Relaxed structures: Pm-3m Ti3InN(111) on Pnma Pt2Ge3(100)

2 cells of Ti3InN(111) on 3 of Pt2Ge3(100), with [10-1] along [001]; the film is strained by +5.0% and +0.7% in the plane and −2.7% along its normal. The learned potential PET-MAD placed the film on the substrate, for up to three pairs of terminations. DFT then relaxed up to 6 Å on each side of the interface, with the rest of the substrate held and the rest of the film rigid, and the same atoms of each slab alone.

The interface (36 Ge, 10 In, 10 N, 24 Pt and 30 Ti atoms), relaxed in r2SCAN+rVV10:
110
Lattice="0 6.2045 0 -10.3022 0 0 0 0 40.32" pbc="T T F"
Ge -7.721 0.494 6.686
Ge -4.287 0.494 6.686
Ge -0.853 0.494 6.686
Ge -9.439 3.519 7.345
Ge -6.005 3.519 7.345
Ge -2.571 3.519 7.345
Pt -9.438 1.177 8.44
Pt -6.004 1.177 8.44
Pt -2.57 1.177 8.44
Pt -7.721 4.952 8.567
Pt -4.287 4.952 8.567
Pt -0.853 4.952 8.567
Ge -7.723 2.698 9.629
Ge -4.289 2.698 9.629
Ge -0.855 2.698 9.629
Ge -9.438 5.645 10.328
Ge -6.004 5.645 10.328
Ge -2.57 5.645 10.328
Pt -9.444 1.806 11.314
Pt -6.01 1.806 11.314
Pt -2.576 1.806 11.314
Ge -9.444 4.088 12.297
Ge -6.01 4.088 12.297
Ge -2.576 4.088 12.297
Ge -7.727 0.985 12.902
Ge -4.293 0.985 12.902
Ge -0.859 0.985 12.902
Pt -7.727 4.912 13.902
Pt -4.293 4.912 13.902
Pt -0.859 4.912 13.902
Ge -7.727 2.555 14.857
Ge -4.293 2.555 14.857
Ge -0.859 2.555 14.857
Ge -9.444 5.824 15.535
Ge -6.01 5.824 15.535
Ge -2.576 5.824 15.535
Pt -9.444 1.886 16.582
Pt -6.01 1.886 16.582
Pt -2.576 1.886 16.582
Pt -7.733 4.305 16.797
Pt -0.863 4.327 16.848
Pt -4.36 4.293 16.879
Ge -7.686 0.348 17.849
Ge -4.318 0.369 17.809
Ge -0.915 0.383 17.903
Ge -9.449 3.539 18.539
Ge -2.569 3.692 18.531
Ge -6.139 3.622 18.562
Pt -9.419 1.072 19.411
Pt -5.959 1.237 19.423
Pt -2.708 1.356 19.365
Ge -3.125 5.452 20.436
Ge -8.97 4.891 20.63
Pt -6.778 3.495 21.063
Ge -4.434 2.204 21.249
Ge -5.482 5.609 21.159
Ge -7.719 1.087 21.298
Pt -2.253 3.385 21.28
Ge -0.126 2.141 21.393
Pt -0.862 5.803 21.403
Ti -8.324 5.446 23.192
Ti -3.249 5.527 23.209
Ti -5.713 0.894 23.307
Ti -0.575 3.974 23.288
Ti -8.431 2.522 23.369
Ti -3.186 2.274 23.512
In -5.765 3.923 23.515
In -0.625 0.844 23.689
N -9.271 4.018 24.529
N -4.116 0.738 24.559
In -7.576 0.847 25.637
In -2.408 3.954 25.669
Ti -2.446 0.782 25.817
Ti -4.988 2.329 25.798
Ti -10.134 2.441 25.829
Ti -7.591 3.954 25.756
Ti -10.109 5.479 25.821
Ti -5.03 5.476 25.769
N -0.711 0.849 26.935
N -5.875 3.92 26.913
Ti -9.318 0.838 28.098
In -4.165 0.838 28.1
Ti -6.738 2.392 28.098
Ti -1.588 2.392 28.105
In -9.316 3.94 28.1
Ti -4.166 3.94 28.098
Ti -6.739 5.495 28.105
Ti -1.587 5.494 28.098
N -7.609 0.844 29.269
N -2.458 3.946 29.269
Ti -5.908 0.84 30.438
In -0.749 0.845 30.4
Ti -8.466 2.382 30.448
In -5.9 3.947 30.4
Ti -0.757 3.942 30.438
Ti -3.315 5.484 30.448
Ti -3.314 2.405 30.451
Ti -8.465 5.507 30.451
N -4.191 0.843 31.607
N -9.342 3.946 31.607
In -7.626 0.846 32.83
Ti -10.217 2.412 32.833
Ti -5.065 2.375 32.835
In -2.475 3.949 32.83
Ti -10.216 5.477 32.835
Ti -5.066 5.514 32.833
Ti -2.544 0.837 32.873
Ti -7.695 3.939 32.873
N -0.75 0.842 33.532
N -5.901 3.944 33.532

The strained slab of Pm-3m Ti3InN(111) alone (10 In, 10 N and 30 Ti atoms), relaxed in r2SCAN+rVV10:
50
Lattice="0 6.2045 0 -10.3022 0 0 0 0 24" pbc="T T F"
In -0.849 0.705 6.749
In -6 3.807 6.749
Ti -5.941 0.699 7.096
Ti -3.449 2.181 7.148
Ti -8.597 2.332 7.149
Ti -0.79 3.803 7.096
Ti -8.602 5.284 7.149
Ti -3.447 5.434 7.149
N -4.309 0.705 8.268
N -9.46 3.807 8.268
In -7.738 0.705 9.354
Ti -2.567 0.707 9.388
Ti -0.024 2.243 9.381
Ti -5.177 2.269 9.379
Ti -7.718 3.81 9.388
In -2.587 3.807 9.354
Ti -5.175 5.346 9.381
Ti -0.025 5.371 9.379
N -0.866 0.706 10.563
N -6.017 3.809 10.563
Ti -9.466 0.703 11.733
In -4.313 0.703 11.735
Ti -6.886 2.256 11.733
Ti -1.736 2.257 11.74
In -9.464 3.805 11.735
Ti -4.315 3.805 11.733
Ti -6.888 5.359 11.74
Ti -1.735 5.359 11.733
N -7.757 0.708 12.904
N -2.606 3.811 12.904
In -0.898 0.71 14.035
In -6.049 3.812 14.035
Ti -6.056 0.705 14.073
Ti -8.614 2.246 14.084
Ti -3.463 2.27 14.086
Ti -0.905 3.807 14.073
Ti -3.463 5.349 14.084
Ti -8.614 5.372 14.086
N -4.339 0.708 15.242
N -9.49 3.81 15.242
In -7.775 0.711 16.465
Ti -2.692 0.702 16.508
Ti -5.213 2.239 16.47
Ti -0.063 2.276 16.468
Ti -7.843 3.804 16.508
In -2.624 3.813 16.465
Ti -0.062 5.342 16.47
Ti -5.214 5.378 16.468
N -0.898 0.706 17.167
N -6.049 3.808 17.167

The interface (36 Ge, 10 In, 10 N, 24 Pt and 30 Ti atoms), relaxed in r2SCAN+rVV10:
110
Lattice="0 6.2045 0 -10.3022 0 0 0 0 40.32" pbc="T T F"
Pt -9.442 1.906 6.626
Pt -6.008 1.906 6.626
Pt -2.574 1.906 6.626
Ge -9.443 4.194 7.28
Ge -6.009 4.194 7.28
Ge -2.575 4.194 7.28
Ge -7.725 0.984 7.982
Ge -4.291 0.984 7.982
Ge -0.857 0.984 7.982
Pt -7.726 4.91 8.951
Pt -4.292 4.91 8.951
Pt -0.858 4.91 8.951
Ge -7.726 2.553 9.927
Ge -4.292 2.553 9.927
Ge -0.858 2.553 9.927
Ge -9.441 5.805 10.619
Ge -6.007 5.805 10.619
Ge -2.573 5.805 10.619
Pt -9.444 1.886 11.646
Pt -6.01 1.886 11.646
Pt -2.576 1.886 11.646
Pt -7.727 4.319 11.866
Pt -4.293 4.319 11.866
Pt -0.859 4.319 11.866
Ge -7.727 0.381 12.913
Ge -4.293 0.381 12.913
Ge -0.859 0.381 12.913
Ge -9.444 3.65 13.592
Ge -6.01 3.65 13.592
Ge -2.576 3.65 13.592
Pt -9.444 1.293 14.547
Pt -6.01 1.293 14.547
Pt -2.576 1.293 14.547
Ge -9.444 5.219 15.547
Ge -6.01 5.219 15.547
Ge -2.576 5.219 15.547
Ge -7.727 2.117 16.151
Ge -4.293 2.117 16.151
Ge -0.859 2.117 16.151
Pt -4.268 4.389 17.104
Pt -7.785 4.402 17.175
Pt -0.821 4.406 17.164
Ge -0.772 0.549 18.107
Ge -4.186 0.565 18.102
Ge -7.879 0.537 18.165
Ge -5.991 3.308 18.545
Ge -2.553 3.485 18.76
Ge -9.436 3.542 18.895
Pt -6.047 1.197 19.761
Pt -2.416 1.292 19.88
Pt -4.386 4.92 19.856
Pt -9.547 1.336 19.993
Pt -7.344 4.8 20.047
Pt -0.962 4.95 20.085
Ge -4.296 2.609 20.937
Ge -7.683 2.592 21.221
Ge -0.964 2.765 21.386
Ge -9.261 5.322 21.428
Ge -2.844 5.756 21.63
Ge -5.825 5.883 21.71
Ti -9.473 2.791 23.367
Ti -7.184 4.307 23.35
Ti -1.892 1.259 23.469
Ti -7 1.455 23.509
In -4.367 2.917 23.584
Ti -1.724 4.547 23.611
Ti -4.302 5.892 23.769
In -9.548 6.138 23.807
N -7.878 2.935 24.718
N -2.6 6.005 24.851
In -0.951 2.891 25.851
Ti -6.126 2.953 25.907
In -6.167 6.006 25.878
Ti -8.659 1.419 26.016
Ti -3.551 1.358 25.99
Ti -8.707 4.456 25.976
Ti -3.516 4.459 26.027
Ti -0.938 6.037 26.029
N -4.428 2.92 27.117
N -9.531 6.034 27.136
Ti -5.271 1.378 28.299
Ti -0.121 1.379 28.305
In -7.849 2.926 28.301
Ti -2.699 2.927 28.298
Ti -5.272 4.481 28.305
Ti -0.12 4.48 28.299
Ti -7.85 6.029 28.298
In -2.698 6.029 28.301
N -0.991 2.932 29.469
N -6.142 6.034 29.469
Ti -6.999 1.368 30.649
Ti -9.592 2.929 30.638
In -4.433 2.933 30.601
Ti -1.847 4.47 30.649
In -9.584 6.036 30.601
Ti -4.441 6.031 30.638
Ti -1.847 1.391 30.652
Ti -6.998 4.494 30.652
N -7.875 2.932 31.808
N -2.724 6.034 31.808
Ti -8.749 1.398 33.033
Ti -3.597 1.361 33.036
In -1.008 2.935 33.031
Ti -8.749 4.463 33.036
Ti -3.598 4.5 33.033
In -6.159 6.037 33.031
Ti -6.228 2.925 33.073
Ti -1.077 6.027 33.073
N -4.434 2.93 33.733
N -9.585 6.032 33.733

The interface (36 Ge, 10 In, 10 N, 24 Pt and 30 Ti atoms), relaxed in r2SCAN+rVV10:
110
Lattice="0 6.2045 0 -10.3022 0 0 0 0 40.32" pbc="T T F"
Ge -7.721 0.494 6.827
Ge -4.287 0.494 6.827
Ge -0.853 0.494 6.827
Ge -9.439 3.519 7.486
Ge -6.005 3.519 7.486
Ge -2.571 3.519 7.486
Pt -9.438 1.177 8.581
Pt -6.004 1.177 8.581
Pt -2.57 1.177 8.581
Pt -7.721 4.952 8.708
Pt -4.287 4.952 8.708
Pt -0.853 4.952 8.708
Ge -7.723 2.698 9.77
Ge -4.289 2.698 9.77
Ge -0.855 2.698 9.77
Ge -9.438 5.645 10.468
Ge -6.004 5.645 10.468
Ge -2.57 5.645 10.468
Pt -9.444 1.806 11.455
Pt -6.01 1.806 11.455
Pt -2.576 1.806 11.455
Ge -9.444 4.088 12.438
Ge -6.01 4.088 12.438
Ge -2.576 4.088 12.438
Ge -7.727 0.985 13.042
Ge -4.293 0.985 13.042
Ge -0.859 0.985 13.042
Pt -7.727 4.912 14.042
Pt -4.293 4.912 14.042
Pt -0.859 4.912 14.042
Ge -7.727 2.555 14.997
Ge -4.293 2.555 14.997
Ge -0.859 2.555 14.997
Ge -9.444 5.824 15.676
Ge -6.01 5.824 15.676
Ge -2.576 5.824 15.676
Pt -9.444 1.886 16.723
Pt -6.01 1.886 16.723
Pt -2.576 1.886 16.723
Pt -4.291 4.32 16.94
Pt -0.902 4.338 16.918
Pt -7.704 4.33 16.951
Ge -4.279 0.38 18.02
Ge -0.901 0.414 17.962
Ge -7.708 0.397 18.057
Ge -9.5 3.628 18.576
Ge -2.584 3.614 18.645
Ge -5.977 3.574 18.659
Pt -9.541 1.358 19.637
Pt -5.935 1.218 19.718
Pt -2.575 1.327 19.706
Ge -9.317 5.229 20.352
Ge -2.709 5.194 20.51
Ge -6.092 5.111 20.569
Ge -7.753 1.98 21.25
Ge -0.83 2.466 21.238
Ge -4.281 1.893 21.511
Pt -0.803 6.117 21.679
Pt -7.935 4.289 22.003
Pt -4.359 4.42 22.069
N -7.834 1.17 23.085
Ti -0.793 4.209 23.35
N -2.687 4.188 23.542
Ti -5.984 0.939 23.716
Ti -8.742 5.787 23.849
In -0.965 1.268 23.983
Ti -8.66 2.729 24.018
Ti -3.35 5.948 23.964
Ti -3.657 2.631 24.068
In -6.16 4.176 24.062
N -9.68 4.288 24.991
N -4.482 1.067 25.148
Ti -0.197 5.787 26.232
In -7.905 1.097 26.308
Ti -2.722 1.154 26.317
Ti -5.391 2.606 26.321
Ti -0.195 2.755 26.288
In -2.761 4.223 26.331
Ti -5.297 5.722 26.313
Ti -7.962 4.243 26.351
N -1.019 1.124 27.468
N -6.206 4.202 27.486
Ti -9.643 1.105 28.661
In -4.49 1.105 28.663
Ti -7.063 2.658 28.661
Ti -1.913 2.659 28.668
In -9.642 4.207 28.663
Ti -4.492 4.207 28.661
Ti -7.065 5.761 28.668
Ti -1.912 5.761 28.661
N -7.928 1.109 29.811
N -2.777 4.211 29.811
Ti -6.236 1.107 31.003
In -1.067 1.111 31.006
Ti -8.772 2.63 31.014
Ti -3.624 2.689 31.016
In -6.218 4.213 31.006
Ti -1.085 4.21 31.003
Ti -3.621 5.732 31.014
Ti -8.775 5.792 31.016
N -4.481 1.111 32.055
N -9.632 4.213 32.055
Ti -2.906 1.103 33.335
Ti -5.337 2.558 33.258
Ti -0.186 2.768 33.26
Ti -8.058 4.205 33.335
Ti -0.186 5.66 33.258
Ti -5.337 5.871 33.26
In -7.961 1.115 33.568
In -2.81 4.217 33.568

The strained slab of Pm-3m Ti3InN(111) alone (10 In, 10 N and 30 Ti atoms), relaxed in r2SCAN+rVV10:
50
Lattice="0 6.2045 0 -10.3022 0 0 0 0 24" pbc="T T F"
N -7.995 1.043 6.886
N -2.844 4.145 6.886
In -1.103 1.043 7.413
In -6.254 4.146 7.413
Ti -6.193 1.043 7.527
Ti -8.832 2.63 7.534
Ti -3.682 2.558 7.534
Ti -1.042 4.145 7.527
Ti -8.833 5.661 7.534
Ti -3.682 5.732 7.534
N -4.528 1.043 8.724
N -9.679 4.145 8.724
In -7.99 1.043 9.908
Ti -2.818 1.044 9.91
Ti -5.423 2.595 9.902
Ti -0.27 2.594 9.903
Ti -7.969 4.146 9.91
In -2.839 4.145 9.908
Ti -5.422 5.696 9.903
Ti -0.272 5.697 9.902
N -1.122 1.045 11.092
N -6.274 4.147 11.092
Ti -9.727 1.042 12.26
In -4.575 1.042 12.262
Ti -7.148 2.595 12.26
Ti -1.998 2.596 12.267
In -9.726 4.144 12.262
Ti -4.576 4.144 12.26
Ti -7.149 5.698 12.267
Ti -1.997 5.697 12.26
N -8.013 1.046 13.411
N -2.862 4.148 13.411
Ti -6.321 1.044 14.603
In -1.151 1.048 14.606
Ti -8.857 2.566 14.613
Ti -3.708 2.626 14.616
Ti -1.17 4.146 14.603
In -6.302 4.15 14.606
Ti -8.859 5.728 14.616
Ti -3.706 5.669 14.613
N -4.566 1.048 15.654
N -9.717 4.15 15.654
Ti -2.991 1.039 16.934
Ti -5.422 2.494 16.858
Ti -0.271 2.705 16.859
Ti -8.142 4.142 16.934
Ti -0.271 5.596 16.858
Ti -5.422 5.807 16.859
In -8.045 1.052 17.167
In -2.894 4.154 17.167
